Relaxed structures from a DFT study of Cl substituting for Al at the Σ3 (111)[1-10] symmetric tilt grain boundary in CsCl-type RhAl

They can include metastable forms and reference structures, such as a clean host or a free molecule. Learned potentials proposed many of the starting structures, and made any amorphous part.

A periodic cell (Al55ClRh56), relaxed in r2SCAN with the first 20 atoms held:
112
Lattice="8.4246 0 0 4.2123 7.2959 0 0 0 24.8671" pbc="T T T"
Rh 2.106 1.216 0
Rh 6.318 1.216 0
Rh 4.212 4.864 0
Rh 8.425 4.864 0
Al 0 0 1.223
Al 4.212 0 1.223
Al 2.106 3.648 1.223
Al 6.318 3.648 1.223
Rh 4.212 2.432 1.934
Rh 8.425 2.432 1.934
Rh 6.318 6.08 1.934
Rh 10.531 6.08 1.934
Rh 4.212 2.432 22.933
Rh 8.425 2.432 22.933
Rh 6.318 6.08 22.933
Rh 10.531 6.08 22.933
Al 0 0 23.644
Al 4.212 0 23.644
Al 2.106 3.648 23.644
Al 6.318 3.648 23.644
Al 2.107 1.202 2.702
Al 6.317 1.202 2.702
Al 4.212 4.848 2.714
Al 8.424 4.85 2.708
Rh 2.107 3.616 3.666
Rh 6.318 3.616 3.666
Rh 4.212 7.264 3.659
Rh 8.425 7.266 3.663
Al 4.212 2.392 4.487
Al 8.425 2.392 4.463
Al 6.317 6.035 4.469
Al 10.532 6.035 4.469
Rh 2.102 1.158 5.321
Rh 6.322 1.158 5.321
Rh 4.212 4.812 5.34
Rh 8.425 4.81 5.337
Al 2.114 3.58 6.207
Al 6.31 3.58 6.207
Al 4.212 7.223 6.193
Al 8.425 7.224 6.198
Rh 4.212 2.345 7.028
Rh 8.424 2.348 7.019
Rh 6.306 5.998 7.035
Rh 10.543 5.998 7.035
Al 2.126 1.141 7.889
Al 6.299 1.141 7.889
Al 8.424 4.764 7.917
Al 4.212 4.718 8.003
Rh 2.074 3.555 8.731
Rh 6.35 3.555 8.731
Rh 8.425 7.136 8.708
Rh 4.212 7.183 8.689
Al 8.424 2.312 9.658
Al 6.296 5.945 9.662
Al 10.553 5.945 9.663
Rh 2.016 1.064 10.362
Rh 6.407 1.063 10.363
Rh 8.424 4.701 10.459
Rh 4.213 4.866 10.589
Cl 4.211 1.853 10.703
Al 2.081 3.583 11.209
Al 6.343 3.582 11.209
Al 8.425 6.905 11.229
Al 4.212 7.233 11.192
Rh 8.425 2.491 12.486
Rh 6.347 6.145 12.474
Rh 10.502 6.144 12.473
Rh 4.214 2.864 12.781
Al 8.425 0.122 13.664
Al 4.213 0.16 13.676
Al 6.362 3.792 13.682
Al 10.488 3.791 13.682
Rh 2.11 1.328 14.404
Rh 6.314 1.328 14.404
Rh 8.425 4.978 14.415
Rh 4.213 5.017 14.463
Al 8.425 2.528 15.172
Al 6.316 6.2 15.175
Al 10.534 6.199 15.175
Al 4.212 2.543 15.252
Rh 4.213 0.089 16.143
Rh 8.425 0.103 16.145
Rh 6.329 3.744 16.148
Rh 10.521 3.744 16.149
Al 2.103 1.301 16.939
Al 6.321 1.301 16.939
Al 8.425 4.947 16.948
Al 4.212 4.956 16.956
Rh 4.213 2.508 17.826
Rh 8.425 2.503 17.821
Rh 6.321 6.155 17.82
Rh 10.528 6.155 17.82
Al 4.213 0.062 18.672
Al 8.425 0.064 18.67
Al 6.321 3.711 18.674
Al 10.529 3.711 18.673
Rh 2.108 1.267 19.526
Rh 6.316 1.267 19.527
Rh 4.213 4.917 19.529
Rh 8.425 4.915 19.527
Al 4.213 2.47 20.407
Al 8.425 2.47 20.4
Al 6.319 6.119 20.401
Al 10.531 6.119 20.401
Rh 4.212 0.027 21.201
Rh 8.425 0.03 21.199
Rh 6.319 3.677 21.2
Rh 10.531 3.678 21.2
Al 2.106 1.229 22.166
Al 6.319 1.229 22.166
Al 4.213 4.877 22.168
Al 8.425 4.877 22.167

A periodic cell (Al55ClRh56), relaxed in r2SCAN with the first 20 atoms held:
112
Lattice="8.4246 0 0 4.2123 7.2959 0 0 0 24.8671" pbc="T T T"
Rh 2.106 1.216 0
Rh 6.318 1.216 0
Rh 4.212 4.864 0
Rh 8.425 4.864 0
Al 0 0 1.223
Al 4.212 0 1.223
Al 2.106 3.648 1.223
Al 6.318 3.648 1.223
Rh 4.212 2.432 1.934
Rh 8.425 2.432 1.934
Rh 6.318 6.08 1.934
Rh 10.531 6.08 1.934
Rh 4.212 2.432 22.933
Rh 8.425 2.432 22.933
Rh 6.318 6.08 22.933
Rh 10.531 6.08 22.933
Al 0 0 23.644
Al 4.212 0 23.644
Al 2.106 3.648 23.644
Al 6.318 3.648 23.644
Al 2.097 1.219 2.713
Al 6.311 1.22 2.702
Al 4.205 4.87 2.713
Al 8.416 4.869 2.708
Rh 4.194 0.01 3.669
Rh 8.407 0.011 3.676
Rh 6.3 3.658 3.669
Rh 10.515 3.657 3.669
Al 4.186 2.447 4.476
Al 8.403 2.444 4.473
Al 6.292 6.095 4.479
Al 10.51 6.091 4.473
Rh 6.289 1.232 5.333
Rh 8.394 4.881 5.338
Rh 2.073 1.232 5.351
Rh 4.181 4.884 5.351
Al 4.168 0.02 6.204
Al 8.39 0.019 6.248
Al 6.278 3.674 6.204
Al 10.496 3.666 6.203
Rh 8.389 2.463 7.046
Rh 10.485 6.093 7.047
Rh 4.16 2.46 7.056
Rh 6.27 6.106 7.052
Al 6.265 1.244 7.861
Al 8.37 4.893 7.928
Al 2.045 1.227 7.979
Al 4.17 4.908 7.979
Rh 4.135 0.003 8.714
Rh 6.275 3.711 8.714
Rh 10.48 3.674 8.728
Rh 8.355 0.038 8.766
Al 8.39 2.439 9.699
Al 4.111 2.488 9.697
Al 10.505 6.104 9.7
Al 6.218 6.135 9.762
Rh 6.162 1.308 10.27
Rh 8.389 4.882 10.441
Rh 2.061 1.254 10.538
Rh 4.154 4.88 10.535
Al 4.163 0.022 11.188
Al 6.273 3.678 11.188
Al 10.51 3.657 11.197
Cl 7.381 0.596 12.165
Rh 4.248 2.411 12.441
Rh 8.602 2.737 12.514
Rh 10.352 5.768 12.515
Rh 6.587 5.926 12.48
Al 4.675 7.022 13.43
Al 2.208 3.584 13.681
Al 6.381 3.63 13.669
Al 8.467 7.244 13.67
Rh 2.174 1.182 14.378
Rh 6.332 1.204 14.419
Rh 4.272 4.814 14.38
Rh 8.478 4.828 14.465
Al 4.281 2.387 15.175
Al 8.489 2.384 15.162
Al 6.409 6.022 15.221
Al 10.601 6.041 15.162
Rh 4.266 7.261 16.038
Rh 2.168 3.608 16.141
Rh 6.371 3.616 16.149
Rh 8.475 7.26 16.149
Al 2.148 1.181 16.921
Al 6.37 1.182 16.928
Al 4.261 4.838 16.922
Al 8.478 4.829 16.954
Rh 4.253 2.404 17.814
Rh 8.468 2.395 17.804
Rh 6.354 6.056 17.819
Rh 10.582 6.055 17.805
Al 4.249 7.272 18.627
Al 2.144 3.623 18.664
Al 6.351 3.621 18.666
Al 8.462 7.276 18.666
Rh 2.133 1.196 19.518
Rh 6.351 1.195 19.517
Rh 4.241 4.848 19.519
Rh 8.455 4.845 19.521
Al 4.235 2.417 20.394
Al 8.448 2.415 20.393
Al 6.338 6.067 20.399
Al 10.556 6.066 20.393
Rh 2.123 3.637 21.195
Rh 6.336 3.637 21.196
Rh 4.228 7.286 21.19
Rh 8.442 7.285 21.196
Al 2.113 1.211 22.16
Al 6.327 1.211 22.16
Al 4.22 4.86 22.16
Al 8.433 4.859 22.164

A periodic cell (Al55ClRh56), relaxed in r2SCAN with the first 20 atoms held:
112
Lattice="8.4246 0 0 4.2123 7.2959 0 0 0 24.8671" pbc="T T T"
Rh 2.106 1.216 0
Rh 6.318 1.216 0
Rh 4.212 4.864 0
Rh 8.425 4.864 0
Al 0 0 1.223
Al 4.212 0 1.223
Al 2.106 3.648 1.223
Al 6.318 3.648 1.223
Rh 4.212 2.432 1.934
Rh 8.425 2.432 1.934
Rh 6.318 6.08 1.934
Rh 10.531 6.08 1.934
Rh 4.212 2.432 22.933
Rh 8.425 2.432 22.933
Rh 6.318 6.08 22.933
Rh 10.531 6.08 22.933
Al 0 0 23.644
Al 4.212 0 23.644
Al 2.106 3.648 23.644
Al 6.318 3.648 23.644
Al 2.105 1.217 2.705
Al 6.319 1.215 2.709
Al 4.211 4.864 2.704
Al 8.425 4.863 2.706
Rh -0.001 0 3.673
Rh 4.214 0.003 3.667
Rh 2.107 3.647 3.669
Rh 6.316 3.644 3.668
Al 4.212 2.431 4.475
Al 8.424 2.431 4.475
Al 6.318 6.079 4.456
Al 10.531 6.08 4.475
Rh 2.104 1.216 5.34
Rh 6.321 1.214 5.35
Rh 4.211 4.864 5.341
Rh 8.424 4.864 5.333
Al 4.218 0.001 6.201
Al 8.418 0.003 6.229
Al 6.319 3.64 6.201
Al 10.528 3.647 6.206
Rh 6.325 6.074 7.014
Rh 4.214 2.429 7.057
Rh 8.42 2.438 7.053
Rh 10.522 6.078 7.053
Al 2.102 1.222 7.911
Al 4.203 4.86 7.913
Al 8.439 4.854 7.925
Al 6.325 1.21 7.964
Rh 6.326 3.645 8.729
Rh 10.514 3.656 8.726
Rh 4.211 7.293 8.718
Rh 8.428 7.288 8.729
Al 6.37 6.047 9.54
Al 4.22 2.425 9.725
Al 8.391 2.422 9.742
Al 10.521 6.109 9.744
Rh 2.113 1.276 10.387
Rh 4.165 4.824 10.391
Rh 6.291 1.228 10.504
Rh 8.395 4.878 10.471
Al 4.204 0.015 11.223
Al 6.301 3.642 11.223
Al 10.509 3.659 11.217
Cl 4.892 6.908 11.489
Rh 4.197 2.442 12.471
Rh 8.389 2.641 12.513
Rh 10.329 6.007 12.513
Rh 6.618 5.903 12.743
Al 8.29 0.068 13.53
Al 4.242 0.012 13.694
Al 2.119 3.636 13.677
Al 6.319 3.608 13.694
Rh 2.091 1.186 14.392
Rh 6.309 1.216 14.392
Rh 4.226 4.885 14.392
Rh 8.457 4.84 14.478
Al 4.193 2.438 15.162
Al 8.437 2.426 15.166
Al 6.321 6.073 15.227
Al 10.537 6.065 15.167
Rh 8.417 0 16.094
Rh 4.219 0.006 16.152
Rh 2.116 3.638 16.153
Rh 6.313 3.632 16.152
Al 2.106 1.211 16.926
Al 6.32 1.211 16.935
Al 4.213 4.86 16.926
Al 8.428 4.857 16.956
Rh 4.211 2.429 17.819
Rh 8.426 2.421 17.814
Rh 6.315 6.078 17.818
Rh 10.537 6.079 17.814
Al 4.211 7.294 18.648
Al 4.214 0.001 18.669
Al 2.109 3.643 18.668
Al 6.316 3.642 18.669
Rh 2.104 1.211 19.523
Rh 6.32 1.213 19.524
Rh 4.213 4.865 19.522
Rh 8.425 4.862 19.525
Al 4.212 2.431 20.395
Al 8.425 2.429 20.396
Al 6.317 6.079 20.401
Al 10.533 6.079 20.396
Rh 2.107 3.647 21.198
Rh 6.319 3.647 21.199
Rh 4.212 7.295 21.195
Rh 8.425 7.294 21.198
Al 2.106 1.215 22.161
Al 6.319 1.215 22.163
Al 4.212 4.864 22.161
Al 8.425 4.863 22.165

A slab (Al55ClRh56), relaxed in r2SCAN with the first 20 atoms held:
112
Lattice="8.4246 0 0 4.2123 7.2959 0 0 0 36.31" pbc="T T F"
Rh 4.208 2.438 16.63
Rh 8.42 2.438 16.63
Rh 6.314 6.086 16.63
Rh 10.526 6.086 16.63
Al 4.208 0.006 17.323
Al 8.421 0.006 17.323
Al 6.314 3.654 17.323
Al 10.527 3.654 17.323
Rh 2.102 1.222 18.542
Rh 6.314 1.222 18.542
Rh 4.208 4.87 18.542
Rh 8.42 4.87 18.542
Al 4.208 0.006 19.759
Al 8.421 0.006 19.759
Al 6.314 3.654 19.759
Al 10.527 3.654 19.759
Rh 4.208 2.438 20.448
Rh 8.42 2.438 20.448
Rh 6.314 6.086 20.448
Rh 10.526 6.086 20.448
Cl 0.622 0.364 4.989
Rh 8.498 2.437 6.46
Rh 4.234 2.451 6.517
Rh 10.474 6.056 6.491
Rh 6.353 6.153 6.459
Al 4.225 0.021 7.146
Al 2.126 3.66 7.147
Al 6.344 3.671 7.102
Al 12.584 7.273 7.211
Rh 2.11 1.226 8.125
Rh 6.328 1.229 8.088
Rh 4.223 4.878 8.087
Rh 8.393 4.853 8.067
Al 4.216 2.442 8.899
Al 8.42 2.439 8.883
Al 6.317 6.083 8.883
Al 10.523 6.083 8.886
Rh 8.423 0.007 9.804
Rh 6.315 3.653 9.8
Rh 10.521 3.658 9.794
Rh 8.422 7.293 9.794
Al 2.102 1.22 10.607
Al 6.316 1.22 10.593
Al 4.209 4.871 10.593
Al 8.419 4.868 10.588
Rh 4.207 2.437 11.493
Rh 8.42 2.437 11.5
Rh 6.313 6.085 11.5
Rh 10.526 6.085 11.498
Al 4.208 0.003 12.321
Al 8.419 0.004 12.325
Al 6.314 3.653 12.32
Al 10.526 3.654 12.321
Rh 2.103 1.223 13.202
Rh 6.312 1.222 13.2
Rh 4.207 4.867 13.199
Rh 8.42 4.869 13.197
Al 4.208 2.437 14.075
Al 8.42 2.437 14.075
Al 6.314 6.084 14.075
Al 10.526 6.085 14.074
Rh 4.208 0.004 14.877
Rh 8.421 0.005 14.877
Rh 6.314 3.653 14.877
Rh 10.526 3.654 14.877
Al 2.102 1.222 15.837
Al 6.314 1.222 15.835
Al 4.208 4.869 15.835
Al 8.42 4.869 15.835
Al 2.1 1.221 21.244
Al 6.315 1.221 21.244
Al 4.208 4.871 21.244
Al 8.42 4.87 21.247
Rh 4.208 0.007 22.2
Rh 8.42 0.005 22.208
Rh 6.312 3.652 22.2
Rh 10.528 3.652 22.2
Al 4.208 2.437 23.013
Al 8.42 2.435 23.008
Al 6.312 6.086 23.008
Al 10.528 6.086 23.008
Rh 2.098 1.219 23.877
Rh 6.318 1.219 23.877
Rh 4.208 4.873 23.877
Rh 8.42 4.869 23.875
Al 4.208 0.006 24.743
Al 6.312 3.652 24.743
Al 10.528 3.652 24.743
Al 8.42 0.004 24.801
Rh 4.208 2.437 25.596
Rh 8.42 2.446 25.586
Rh 6.321 6.08 25.586
Rh 10.519 6.08 25.587
Al 2.096 1.216 26.467
Al 6.319 1.216 26.467
Al 4.208 4.874 26.468
Al 8.42 4.869 26.485
Rh 8.42 0.004 27.321
Rh 6.328 3.66 27.255
Rh 10.512 3.66 27.255
Rh 8.42 7.285 27.253
Al 4.208 2.436 28.289
Al 8.42 2.395 28.268
Al 6.277 6.105 28.267
Al 10.563 6.105 28.267
Rh 2.139 1.243 28.931
Rh 6.276 1.243 28.931
Rh 4.208 4.823 28.933
Rh 8.42 4.87 29.004
Al 4.208 0 29.753
Al 6.32 3.653 29.757
Al 10.52 3.653 29.757

A slab (Al55ClRh56), relaxed in r2SCAN with the first 20 atoms held:
112
Lattice="8.4246 0 0 4.2123 7.2959 0 0 0 36.31" pbc="T T F"
Rh 4.208 2.438 16.63
Rh 8.42 2.438 16.63
Rh 6.314 6.086 16.63
Rh 10.526 6.086 16.63
Al 4.208 0.006 17.323
Al 8.421 0.006 17.323
Al 6.314 3.654 17.323
Al 10.527 3.654 17.323
Rh 2.102 1.222 18.542
Rh 6.314 1.222 18.542
Rh 4.208 4.87 18.542
Rh 8.42 4.87 18.542
Al 4.208 0.006 19.759
Al 8.421 0.006 19.759
Al 6.314 3.654 19.759
Al 10.527 3.654 19.759
Rh 4.208 2.438 20.448
Rh 8.42 2.438 20.448
Rh 6.314 6.086 20.448
Rh 10.526 6.086 20.448
Rh 4.208 2.438 6.499
Rh 8.42 2.438 6.499
Rh 6.314 6.086 6.499
Rh 10.526 6.085 6.499
Al 4.208 0.006 7.133
Al 8.42 0.007 7.133
Al 6.314 3.655 7.133
Al 10.526 3.654 7.133
Rh 2.101 1.222 8.091
Rh 6.314 1.222 8.091
Rh 4.208 4.87 8.091
Rh 8.42 4.87 8.091
Al 4.208 2.438 8.887
Al 8.42 2.438 8.887
Al 6.314 6.086 8.887
Al 10.526 6.086 8.887
Rh 4.208 0.006 9.798
Rh 8.42 0.006 9.798
Rh 6.314 3.654 9.798
Rh 10.526 3.654 9.798
Al 2.101 1.221 10.59
Al 6.314 1.221 10.59
Al 4.208 4.869 10.59
Al 8.42 4.869 10.59
Rh 4.208 2.438 11.499
Rh 8.42 2.438 11.499
Rh 6.314 6.086 11.499
Rh 10.526 6.086 11.499
Al 4.208 0.005 12.319
Al 8.42 0.005 12.319
Al 6.314 3.653 12.319
Al 10.526 3.653 12.319
Rh 2.102 1.222 13.198
Rh 6.314 1.222 13.198
Rh 4.208 4.87 13.198
Rh 8.42 4.87 13.198
Al 4.208 2.437 14.073
Al 8.42 2.437 14.073
Al 6.314 6.085 14.073
Al 10.526 6.085 14.073
Rh 4.208 0.005 14.877
Rh 8.42 0.005 14.877
Rh 6.314 3.653 14.877
Rh 10.526 3.653 14.877
Al 2.102 1.222 15.833
Al 6.314 1.222 15.833
Al 4.208 4.87 15.833
Al 8.42 4.87 15.833
Al 2.101 1.221 21.245
Al 6.315 1.221 21.242
Al 4.207 4.871 21.245
Al 8.42 4.87 21.245
Rh 4.209 0.009 22.203
Rh 8.419 0.006 22.207
Rh 6.311 3.65 22.202
Rh 10.527 3.652 22.203
Al 4.206 2.437 23.014
Al 8.421 2.437 23.008
Al 6.312 6.086 23.002
Al 10.527 6.084 23.007
Rh 2.097 1.221 23.883
Rh 6.319 1.218 23.886
Rh 4.205 4.872 23.882
Rh 8.42 4.869 23.874
Al 4.205 0.006 24.743
Al 6.31 3.653 24.744
Al 8.418 0.005 24.777
Al 10.529 3.65 24.755
Rh 4.203 2.439 25.598
Rh 8.427 2.456 25.595
Rh 6.317 6.081 25.575
Rh 10.513 6.068 25.594
Al 2.095 1.214 26.486
Al 6.305 1.224 26.463
Al 4.209 4.875 26.486
Al 8.425 4.866 26.473
Rh 8.407 0.011 27.258
Rh 2.119 3.64 27.304
Rh 6.316 3.667 27.256
Rh 8.407 7.291 27.253
Al 6.305 6.088 28.211
Al 4.19 2.445 28.334
Al 8.412 2.393 28.261
Al 10.559 6.111 28.257
Rh 6.249 1.256 28.924
Rh 2.088 1.211 28.996
Rh 4.209 4.881 28.996
Rh 8.427 4.865 28.982
Al 6.37 3.644 29.761
Al 10.496 3.665 29.802
Al 8.452 7.255 29.757
Cl 5.086 6.798 30.571
